Relaxed structures: P6/mmm La10Si8O3(10-10) on Pnma PdSi(011)

3 cells of La10Si8O3(10-10) on 4 of PdSi(011), with [1-210] along [100]; the film is strained by +2.3% and +0.5% in the plane and −1.0% along its normal. The learned potential PET-MAD placed the film on the substrate, for up to three pairs of terminations. DFT then relaxed up to 6 Å on each side of the interface, with the rest of the substrate held and the rest of the film rigid, and the same atoms of each slab alone.

The interface (60 La, 18 O, 64 Pd and 112 Si atoms), relaxed in r2SCAN+rVV10:
254
Lattice="11.1984 0 0 0 14.0618 0 0 0 43.2" pbc="T T F"
Si 1.859 0.62 7.076
Si 7.459 0.62 7.076
Si 0.947 4.138 7.082
Si 6.547 4.138 7.082
Si 1.859 7.651 7.076
Si 7.459 7.651 7.076
Si 0.947 11.169 7.082
Si 6.547 11.169 7.082
Pd 2.796 2.75 7.824
Pd 8.395 2.75 7.824
Pd 0.005 6.267 7.819
Pd 5.604 6.267 7.819
Pd 2.796 9.781 7.824
Pd 8.395 9.781 7.824
Pd 0.005 13.298 7.819
Pd 5.604 13.298 7.819
Pd 0.07 2.05 8.104
Pd 5.67 2.05 8.104
Pd 2.732 5.567 8.111
Pd 8.331 5.567 8.111
Pd 0.07 9.081 8.104
Pd 5.67 9.081 8.104
Pd 2.732 12.597 8.111
Pd 8.331 12.597 8.111
Si 3.797 0.632 8.703
Si 9.396 0.632 8.703
Si 4.603 4.146 8.707
Si 10.202 4.146 8.707
Si 3.797 7.663 8.703
Si 9.396 7.663 8.703
Si 4.603 11.177 8.707
Si 10.202 11.177 8.707
Si 1.812 2.096 9.891
Si 7.412 2.096 9.891
Si 0.988 5.612 9.89
Si 6.587 5.612 9.89
Si 1.812 9.127 9.891
Si 7.412 9.127 9.891
Si 0.988 12.643 9.89
Si 6.587 12.643 9.89
Pd 5.57 0.695 10.657
Pd 11.169 0.695 10.657
Pd 2.829 4.213 10.662
Pd 8.429 4.213 10.662
Pd 5.57 7.725 10.657
Pd 11.169 7.725 10.657
Pd 2.829 11.243 10.662
Pd 8.429 11.243 10.662
Pd 2.793 0.045 10.962
Pd 8.393 0.045 10.962
Pd 0.007 3.559 10.959
Pd 5.607 3.559 10.959
Pd 2.793 7.076 10.962
Pd 8.393 7.076 10.962
Pd 0.007 10.59 10.959
Pd 5.607 10.59 10.959
Si 3.771 2.152 11.737
Si 9.37 2.152 11.737
Si 4.629 5.666 11.739
Si 10.228 5.666 11.739
Si 3.771 9.183 11.737
Si 9.37 9.183 11.737
Si 4.629 12.697 11.739
Si 10.228 12.697 11.739
Si 1.049 0.2 12.823
Si 6.569 0.195 12.83
Si 1.844 3.683 12.837
Si 7.365 3.716 12.842
Si 1.014 7.23 12.818
Si 6.587 7.19 12.823
Si 1.807 10.734 12.836
Si 7.349 10.749 12.797
Pd 0.01 2.296 13.592
Pd 2.82 5.771 13.626
Pd 8.426 5.808 13.624
Pd 5.521 9.297 13.565
Pd 2.856 12.803 13.647
Pd 8.401 12.841 13.577
Pd 5.563 2.256 13.67
Pd 11.194 9.326 13.659
Pd 8.34 8.702 13.846
Pd 8.353 1.671 13.915
Pd 0.049 5.186 13.874
Pd 2.744 8.657 13.935
Pd 0.051 12.234 13.871
Pd 5.613 12.198 13.917
Pd 2.791 1.619 13.975
Pd 5.635 5.143 13.992
Si 9.395 10.788 14.545
Si 10.209 0.281 14.647
Si 9.425 3.766 14.639
Si 4.561 7.243 14.623
Si 10.183 7.282 14.618
Si 3.839 3.715 14.83
Si 3.766 10.754 14.751
Si 4.576 0.22 14.861
Si 1.052 1.657 15.834
Si 6.537 8.743 15.763
Si 7.343 12.246 15.789
Si 6.556 1.707 15.928
Si 1.801 5.248 15.876
Si 1.928 12.211 15.928
Si 7.506 5.142 15.992
Si 0.941 8.563 15.973
Pd 0.009 10.7 16.316
Pd 8.444 0.229 16.415
Pd 0.041 3.752 16.36
Pd 8.356 7.324 16.359
Pd 5.525 10.844 16.49
Pd 2.877 7.318 16.598
Pd 8.356 10.066 16.621
Pd 0.095 13.603 16.642
Pd 8.48 3.055 16.686
Pd 5.627 6.625 16.684
Pd 2.841 0.264 16.847
Pd 5.607 3.823 16.795
Pd 10.971 6.505 16.755
Pd 2.813 3.166 16.971
Pd 2.771 10.123 16.985
Pd 5.636 13.666 16.968
Si 9.448 12.094 17.164
Si 4.751 8.759 17.565
Si 3.804 5.332 17.661
Si 9.998 8.711 17.771
Si 4.58 1.722 17.919
Si 9.741 4.632 18.017
Si 3.94 12.19 17.998
Si 9.645 13.942 18.484
La 0.46 2.011 18.933
La 7.394 1.953 19.235
La 7.647 6.72 19.225
La 0.624 11.522 19.177
La 7.387 11.526 19.289
La 0.794 6.678 19.363
Si 2.879 9.114 19.401
Si 2.8 13.867 19.43
Si 2.87 4.218 19.499
Si 5.336 4.4 19.489
Si 5.261 13.793 19.522
Si 5.278 9.027 19.784
Si 9.865 9.002 20.232
Si 9.734 4.392 20.399
Si 9.687 13.85 20.766
La 3.943 11.485 21.293
La 4.091 2.031 21.377
La 3.972 6.687 21.367
La 6.951 4.419 22.044
La 1.279 9.11 22.039
La 1.292 13.836 22.046
La 1.266 4.319 22.059
La 7.001 9.061 22.109
O 7.294 11.409 22.149
La 6.867 13.742 22.13
O 1.456 6.71 22.176
O 7.347 6.735 22.247
O 6.99 2.06 22.316
O 1.468 11.458 22.271
O 1.728 2.058 22.441
La 9.739 6.729 22.808
La 9.707 11.443 22.842
La 9.61 2.045 22.883
Si 4.191 4.44 23.639
Si 4.172 9.068 23.608
Si 4.154 13.72 23.681
Si 8.568 4.389 24.747
Si 10.97 4.405 24.748
Si 8.568 9.076 24.747
Si 10.97 9.092 24.748
Si 8.568 13.763 24.747
Si 10.97 13.78 24.748
La 6.268 2.029 24.809
La 2.075 2.074 24.81
La 6.268 6.717 24.809
La 2.075 6.762 24.81
La 2.075 11.449 24.81
La 6.268 11.404 24.809
O 4.17 2.051 26.799
La 9.772 2.05 26.793
Si 1.01 4.417 26.791
La 4.177 4.395 26.788
Si 7.335 4.367 26.792
O 4.17 6.739 26.799
La 9.772 6.737 26.793
Si 1.01 9.104 26.791
La 4.177 9.082 26.788
Si 7.335 9.054 26.792
O 4.17 11.426 26.799
La 9.772 11.425 26.793
Si 7.335 13.742 26.792
Si 1.01 13.791 26.791
La 4.177 13.769 26.788
La 6.26 2.031 28.771
La 2.08 2.068 28.771
Si 8.569 4.383 28.833
Si 10.969 4.404 28.835
La 6.26 6.718 28.771
La 2.08 6.755 28.771
Si 8.569 9.07 28.833
Si 10.969 9.091 28.835
La 2.08 11.442 28.771
La 6.26 11.405 28.771
Si 8.569 13.757 28.833
Si 10.969 13.779 28.835
Si 4.174 4.393 29.944
Si 4.174 9.08 29.944
Si 4.174 13.767 29.944
La 9.772 2.052 30.74
La 9.772 6.739 30.74
La 9.772 11.426 30.74
O 1.364 2.051 31.486
O 6.965 2.051 31.487
La 1.377 4.395 31.481
La 6.977 4.395 31.486
O 1.364 6.738 31.486
O 6.965 6.739 31.487
La 1.377 9.082 31.481
La 6.977 9.083 31.486
O 1.364 11.426 31.486
O 6.965 11.426 31.487
La 1.377 13.769 31.481
La 6.977 13.77 31.486
La 4.173 2.052 32.215
La 4.173 6.739 32.215
La 4.173 11.426 32.215
Si 9.772 4.393 33.042
Si 9.772 9.08 33.042
Si 9.772 13.767 33.042
Si 2.976 4.392 34.141
Si 5.366 4.389 34.141
Si 2.976 9.079 34.141
Si 5.366 9.077 34.141
Si 2.976 13.766 34.141
Si 5.366 13.764 34.141
La 0.624 2.049 34.259
La 7.723 2.051 34.261
La 0.624 6.737 34.259
La 7.723 6.738 34.261
La 0.624 11.424 34.259
La 7.723 11.425 34.261
O 9.773 2.048 35.698
O 9.773 6.736 35.698
O 9.773 11.423 35.698
La 4.176 2.052 36.046
La 4.176 6.739 36.046
La 4.176 11.427 36.046
Si 1.822 4.395 36.166
Si 6.522 4.392 36.167
La 9.776 4.399 36.241
Si 1.822 9.082 36.166
Si 6.522 9.079 36.167
La 9.776 9.086 36.241
Si 1.822 13.769 36.166
Si 6.522 13.766 36.167
La 9.776 13.773 36.241

The strained slab of P6/mmm La10Si8O3(10-10) alone (60 La, 18 O and 48 Si atoms), relaxed in r2SCAN+rVV10:
126
Lattice="11.1984 0 0 0 14.0618 0 0 0 30.24" pbc="T T F"
La 7.658 2.048 6.707
La 0.677 2.055 6.705
La 0.677 6.742 6.705
La 7.658 6.735 6.707
La 0.677 11.43 6.705
La 7.658 11.422 6.707
Si 2.98 4.396 6.756
Si 5.358 4.393 6.755
Si 2.98 9.083 6.756
Si 5.358 9.081 6.755
Si 2.98 13.771 6.756
Si 5.358 13.768 6.755
Si 9.766 4.394 7.514
Si 9.766 9.082 7.514
Si 9.766 13.769 7.514
La 4.168 2.051 8.45
La 4.168 6.738 8.45
La 4.168 11.426 8.45
O 7.305 2.046 9.107
O 1.03 2.056 9.101
O 1.03 6.743 9.101
O 7.305 6.734 9.107
O 1.03 11.431 9.101
O 7.305 11.421 9.107
La 1.393 4.4 9.328
La 6.942 4.389 9.333
La 1.393 9.088 9.328
La 6.942 9.077 9.333
La 1.393 13.775 9.328
La 6.942 13.764 9.333
La 9.768 2.052 10.006
La 9.768 6.739 10.006
La 9.768 11.426 10.006
Si 4.167 4.394 10.904
Si 4.167 9.082 10.904
Si 4.167 13.769 10.904
Si 8.569 4.388 11.998
Si 10.971 4.404 11.999
Si 8.569 9.075 11.998
Si 10.971 9.091 11.999
Si 8.569 13.762 11.998
Si 10.971 13.779 11.999
La 6.269 2.028 12.061
La 2.076 2.073 12.062
La 6.269 6.716 12.061
La 2.076 6.761 12.062
La 2.076 11.448 12.062
La 6.269 11.403 12.061
La 9.774 2.049 14.044
O 4.171 2.05 14.05
Si 1.011 4.416 14.042
La 4.179 4.394 14.04
Si 7.336 4.366 14.043
O 4.171 6.738 14.05
La 9.774 6.736 14.044
Si 1.011 9.103 14.042
La 4.179 9.081 14.04
Si 7.336 9.053 14.043
O 4.171 11.425 14.05
La 9.774 11.424 14.044
Si 7.336 13.741 14.043
Si 1.011 13.79 14.042
La 4.179 13.768 14.04
La 6.262 2.03 16.022
La 2.081 2.067 16.022
La 6.262 6.717 16.022
La 2.081 6.754 16.022
La 2.081 11.441 16.022
La 6.262 11.404 16.022
Si 8.57 4.382 16.085
Si 10.97 4.403 16.087
Si 8.57 9.069 16.085
Si 10.97 9.09 16.087
Si 8.57 13.756 16.085
Si 10.97 13.778 16.087
Si 4.176 4.392 17.195
Si 4.176 9.079 17.195
Si 4.176 13.766 17.195
La 9.773 2.051 17.991
La 9.773 6.738 17.991
La 9.773 11.425 17.991
O 1.365 2.05 18.738
O 6.966 2.05 18.738
La 1.378 4.394 18.732
La 6.979 4.394 18.737
O 1.365 6.737 18.738
O 6.966 6.738 18.738
La 1.378 9.081 18.732
La 6.979 9.082 18.737
O 1.365 11.425 18.738
O 6.966 11.425 18.738
La 1.378 13.768 18.732
La 6.979 13.769 18.737
La 4.174 2.051 19.466
La 4.174 6.738 19.466
La 4.174 11.425 19.466
Si 9.774 4.391 20.293
Si 9.774 9.079 20.293
Si 9.774 13.766 20.293
Si 2.977 4.391 21.392
Si 5.367 4.388 21.392
Si 2.977 9.078 21.392
Si 5.367 9.076 21.392
Si 2.977 13.765 21.392
Si 5.367 13.763 21.392
La 0.625 2.048 21.51
La 7.724 2.05 21.512
La 0.625 6.736 21.51
La 7.724 6.737 21.512
La 0.625 11.423 21.51
La 7.724 11.424 21.512
O 9.775 2.047 22.95
O 9.775 6.735 22.95
O 9.775 11.422 22.95
La 4.177 2.051 23.298
La 4.177 6.738 23.298
La 4.177 11.426 23.298
Si 1.823 4.394 23.417
Si 6.523 4.391 23.418
Si 1.823 9.081 23.417
Si 6.523 9.078 23.418
Si 1.823 13.768 23.417
Si 6.523 13.765 23.418
La 9.778 4.398 23.493
La 9.778 9.085 23.493
La 9.778 13.772 23.493

The interface (60 La, 18 O, 64 Pd and 112 Si atoms), relaxed in r2SCAN+rVV10:
254
Lattice="11.1984 0 0 0 14.0618 0 0 0 43.2" pbc="T T F"
Si 1.859 0.62 7.11
Si 7.459 0.62 7.11
Si 0.947 4.138 7.117
Si 6.547 4.138 7.117
Si 1.859 7.651 7.11
Si 7.459 7.651 7.11
Si 0.947 11.169 7.117
Si 6.547 11.169 7.117
Pd 2.796 2.75 7.859
Pd 8.395 2.75 7.859
Pd 0.005 6.267 7.853
Pd 5.604 6.267 7.853
Pd 2.796 9.781 7.859
Pd 8.395 9.781 7.859
Pd 0.005 13.298 7.853
Pd 5.604 13.298 7.853
Pd 0.07 2.05 8.138
Pd 5.67 2.05 8.138
Pd 2.732 5.567 8.145
Pd 8.331 5.567 8.145
Pd 0.07 9.081 8.138
Pd 5.67 9.081 8.138
Pd 2.732 12.597 8.145
Pd 8.331 12.597 8.145
Si 3.797 0.632 8.738
Si 9.396 0.632 8.738
Si 4.603 4.146 8.742
Si 10.202 4.146 8.742
Si 3.797 7.663 8.738
Si 9.396 7.663 8.738
Si 4.603 11.177 8.742
Si 10.202 11.177 8.742
Si 1.812 2.096 9.926
Si 7.412 2.096 9.926
Si 0.988 5.612 9.925
Si 6.587 5.612 9.925
Si 1.812 9.127 9.926
Si 7.412 9.127 9.926
Si 0.988 12.643 9.925
Si 6.587 12.643 9.925
Pd 5.57 0.695 10.691
Pd 11.169 0.695 10.691
Pd 2.829 4.213 10.696
Pd 8.429 4.213 10.696
Pd 5.57 7.725 10.691
Pd 11.169 7.725 10.691
Pd 2.829 11.243 10.696
Pd 8.429 11.243 10.696
Pd 2.793 0.045 10.997
Pd 8.393 0.045 10.997
Pd 0.007 3.559 10.994
Pd 5.607 3.559 10.994
Pd 2.793 7.076 10.997
Pd 8.393 7.076 10.997
Pd 0.007 10.59 10.994
Pd 5.607 10.59 10.994
Si 3.771 2.152 11.771
Si 9.37 2.152 11.771
Si 4.629 5.666 11.773
Si 10.228 5.666 11.773
Si 3.771 9.183 11.771
Si 9.37 9.183 11.771
Si 4.629 12.697 11.773
Si 10.228 12.697 11.773
Si 0.993 0.193 12.843
Si 1.793 10.727 12.84
Si 7.391 10.724 12.844
Si 6.62 0.224 12.857
Si 1.81 3.689 12.865
Si 7.392 3.723 12.885
Si 1.007 7.208 12.874
Si 6.601 7.191 12.868
Pd 5.565 9.282 13.65
Pd 2.814 12.849 13.628
Pd 8.439 12.832 13.639
Pd 5.562 2.297 13.677
Pd 11.194 2.263 13.681
Pd 2.814 5.77 13.688
Pd 8.436 5.794 13.699
Pd 11.179 9.29 13.677
Pd 2.75 1.66 13.921
Pd 0.073 5.15 13.93
Pd 8.369 8.676 13.916
Pd 0.043 12.189 13.91
Pd 5.658 12.198 13.913
Pd 8.382 1.662 13.955
Pd 5.601 5.166 13.977
Pd 2.748 8.665 13.964
Si 4.59 0.241 14.642
Si 3.817 10.792 14.582
Si 9.391 10.772 14.635
Si 9.482 3.762 14.706
Si 10.21 0.222 14.753
Si 3.743 3.74 14.835
Si 4.507 7.238 14.757
Si 10.242 7.224 14.763
Si 6.59 1.659 15.909
Si 1.011 8.617 15.944
Si 6.533 8.671 15.892
Si 7.384 12.229 15.857
Si 1.799 12.259 15.855
Si 0.996 1.762 15.995
Si 1.823 5.236 16.047
Si 7.461 5.159 15.963
Pd 11.185 10.761 16.421
Pd 2.835 0.289 16.485
Pd 5.559 3.745 16.544
Pd 8.434 7.276 16.456
Pd 5.526 10.806 16.524
Pd 8.451 0.215 16.563
Pd 2.789 10.12 16.621
Pd 8.417 3.034 16.685
Pd 11.14 3.844 16.696
Pd 8.331 10.096 16.689
Pd 5.578 13.641 16.737
Pd 5.617 6.558 16.752
Pd 2.82 7.287 16.924
Pd 0.018 13.636 16.924
Pd 11.154 6.686 17.01
Pd 2.782 3.151 17.059
Si 9.442 12.096 17.457
Si 3.713 12.245 17.54
Si 4.59 1.623 17.7
Si 10.165 1.681 17.71
Si 4.58 8.845 17.687
Si 10.113 8.871 17.676
Si 4.093 5.24 18.067
Si 9.465 5.196 18.055
La 7.124 7.608 19.249
La 7.049 3.026 19.301
La 7.057 12.418 19.271
La 1.644 0.714 19.447
La 1.58 9.959 19.419
Si 3.889 3.155 19.468
La 1.443 5.269 19.476
Si 3.938 7.417 19.498
Si 10.303 7.436 19.498
Si 10.262 12.825 19.519
Si 10.281 3.114 19.567
Si 3.989 12.317 19.811
O 7.08 0.688 20.191
O 7.016 5.322 20.237
O 7.126 10.008 20.157
La 9.039 5.312 21.437
La 9.053 9.994 21.39
La 5.138 0.664 21.464
La 9.043 0.703 21.5
Si 2.706 2.98 21.528
La 5.096 5.325 21.492
Si 0.309 7.667 21.509
Si 2.696 7.677 21.517
La 5.165 9.964 21.455
Si 0.245 12.27 21.477
Si 0.324 2.949 21.568
Si 2.594 12.345 21.64
Si 7.096 12.347 22.741
Si 7.08 2.992 22.79
Si 7.117 7.677 22.761
La 1.509 5.324 23.449
La 1.478 9.986 23.439
La 1.486 0.633 23.465
O 4.287 0.633 24.223
O 9.888 0.633 24.223
La 4.3 2.977 24.217
La 9.901 2.977 24.222
O 4.287 5.32 24.223
O 9.888 5.321 24.223
La 4.3 7.664 24.217
La 9.901 7.664 24.222
O 4.287 10.007 24.223
O 9.888 10.008 24.223
La 4.3 12.351 24.217
La 9.901 12.352 24.222
La 7.094 0.634 24.963
La 7.094 5.322 24.963
La 7.094 10.009 24.963
Si 1.498 2.976 25.759
Si 1.498 7.663 25.759
Si 1.498 12.351 25.759
La 3.592 0.611 26.93
La 10.597 0.656 26.931
Si 5.892 2.971 26.868
Si 8.294 2.987 26.869
La 3.592 5.298 26.93
La 10.597 5.343 26.931
Si 5.892 7.658 26.868
Si 8.294 7.674 26.869
La 3.592 9.986 26.93
La 10.597 10.031 26.931
Si 5.892 12.345 26.868
Si 8.294 12.361 26.869
O 1.494 0.633 28.92
La 7.097 0.632 28.914
Si 4.659 2.949 28.913
La 1.502 2.977 28.909
Si 9.533 2.998 28.912
O 1.494 5.321 28.92
La 7.097 5.319 28.914
Si 4.659 7.636 28.913
La 1.502 7.664 28.909
Si 9.533 7.686 28.912
O 1.494 10.008 28.92
La 7.097 10.006 28.914
Si 4.659 12.323 28.913
La 1.502 12.351 28.909
Si 9.533 12.373 28.912
La 3.585 0.613 30.892
La 10.602 0.65 30.892
La 3.585 5.3 30.892
La 10.602 5.337 30.892
La 3.585 9.987 30.892
La 10.602 10.024 30.892
Si 5.893 2.965 30.954
Si 8.293 2.986 30.956
Si 5.893 7.652 30.954
Si 8.293 7.673 30.956
Si 5.893 12.339 30.954
Si 8.293 12.36 30.956
Si 1.486 2.97 32.055
Si 1.486 7.657 32.055
Si 1.486 12.344 32.055
La 7.091 0.634 32.899
La 7.091 5.321 32.899
La 7.091 10.008 32.899
La 4.221 2.973 33.559
La 9.953 2.98 33.566
La 4.221 7.661 33.559
La 9.953 7.668 33.566
La 4.221 12.348 33.559
La 9.953 12.355 33.566
O 4.536 0.629 33.827
O 9.638 0.637 33.839
O 4.536 5.317 33.827
O 9.638 5.324 33.839
O 4.536 10.004 33.827
O 9.638 10.011 33.839
La 1.486 0.631 34.557
La 1.486 5.318 34.557
La 1.486 10.005 34.557
Si 7.085 2.966 35.342
Si 7.085 7.653 35.342
Si 7.085 12.34 35.342
La 4.976 0.628 36.151
La 9.204 0.636 36.159
Si 0.29 2.973 36.206
Si 2.689 2.967 36.207
La 4.976 5.315 36.151
La 9.204 5.324 36.159
Si 0.29 7.66 36.206
Si 2.689 7.654 36.207
La 4.976 10.002 36.151
La 9.204 10.011 36.159
Si 0.29 12.348 36.206
Si 2.689 12.342 36.207

The strained slab of P6/mmm La10Si8O3(10-10) alone (60 La, 18 O and 48 Si atoms), relaxed in r2SCAN+rVV10:
126
Lattice="11.1984 0 0 0 14.0618 0 0 0 30.24" pbc="T T F"
La 7.087 2.97 6.718
La 7.087 7.658 6.718
La 7.087 12.345 6.718
La 1.485 0.627 6.92
Si 3.902 2.97 6.862
Si 10.268 2.97 6.866
La 1.485 5.314 6.92
Si 3.902 7.657 6.862
Si 10.268 7.657 6.866
La 1.485 10.001 6.92
Si 3.902 12.344 6.862
Si 10.268 12.345 6.866
O 7.085 0.625 7.32
O 7.085 5.313 7.32
O 7.085 10 7.32
La 5.042 0.626 8.719
La 9.128 0.626 8.725
La 5.042 5.313 8.719
La 9.127 5.314 8.725
La 5.042 10.001 8.719
La 9.127 10.001 8.725
Si 0.293 2.97 8.859
Si 2.681 2.97 8.856
Si 0.293 7.657 8.859
Si 2.681 7.657 8.856
Si 0.293 12.344 8.859
Si 2.681 12.344 8.856
Si 7.085 2.97 9.998
Si 7.085 7.657 9.998
Si 7.085 12.344 9.998
La 1.491 0.626 10.793
La 1.491 5.313 10.793
La 1.491 10.001 10.793
O 4.275 0.626 11.511
O 9.876 0.626 11.511
La 4.288 2.97 11.505
La 9.888 2.97 11.51
O 4.275 5.313 11.511
O 9.876 5.314 11.511
La 4.288 7.657 11.505
La 9.888 7.657 11.51
O 4.275 10 11.511
O 9.876 10.001 11.511
La 4.288 12.344 11.505
La 9.888 12.345 11.51
La 7.082 0.628 12.251
La 7.082 5.315 12.251
La 7.082 10.002 12.251
Si 1.486 2.969 13.047
Si 1.486 7.657 13.047
Si 1.486 12.344 13.047
La 3.58 0.604 14.219
La 10.585 0.649 14.22
Si 5.88 2.964 14.156
Si 8.282 2.98 14.157
La 3.58 5.292 14.219
La 10.585 5.336 14.22
Si 5.88 7.651 14.156
Si 8.282 7.667 14.157
La 3.58 9.979 14.219
La 10.585 10.024 14.22
Si 5.88 12.338 14.156
Si 8.282 12.355 14.157
O 1.482 0.626 16.208
La 7.084 0.625 16.202
Si 4.647 2.942 16.201
La 1.489 2.97 16.198
Si 9.521 2.992 16.2
O 1.482 5.314 16.208
La 7.084 5.312 16.202
Si 4.647 7.629 16.201
La 1.489 7.657 16.198
Si 9.521 7.679 16.2
O 1.482 10.001 16.208
La 7.084 9.999 16.202
La 1.489 12.344 16.198
Si 4.647 12.316 16.201
Si 9.521 12.366 16.2
La 3.572 0.606 18.18
La 10.59 0.643 18.18
Si 5.881 2.958 18.243
Si 8.281 2.979 18.245
La 3.572 5.293 18.18
La 10.59 5.33 18.18
Si 5.881 7.645 18.243
Si 8.281 7.666 18.245
La 3.572 9.98 18.18
La 10.59 10.017 18.18
Si 5.881 12.332 18.243
Si 8.281 12.354 18.245
Si 1.474 2.963 19.343
Si 1.474 7.65 19.343
Si 1.474 12.337 19.343
La 7.079 0.627 20.187
La 7.079 5.314 20.187
La 7.079 10.002 20.187
La 4.209 2.967 20.847
La 4.209 7.654 20.847
La 4.209 12.341 20.847
La 9.941 2.973 20.855
La 9.941 7.661 20.855
La 9.941 12.348 20.855
O 4.524 0.622 21.115
O 9.626 0.63 21.127
O 4.524 5.31 21.115
O 9.626 5.317 21.127
O 4.524 9.997 21.115
O 9.626 10.005 21.127
La 1.474 0.624 21.845
La 1.474 5.311 21.845
La 1.474 9.998 21.845
Si 7.073 2.959 22.631
Si 7.073 7.646 22.631
Si 7.073 12.333 22.631
La 4.964 0.621 23.439
La 9.191 0.629 23.447
La 4.964 5.308 23.439
La 9.191 5.317 23.447
La 4.964 9.995 23.439
La 9.191 10.004 23.447
Si 0.278 2.966 23.494
Si 2.677 2.96 23.495
Si 2.677 7.647 23.495
Si 0.278 7.653 23.494
Si 0.278 12.341 23.494
Si 2.677 12.335 23.495
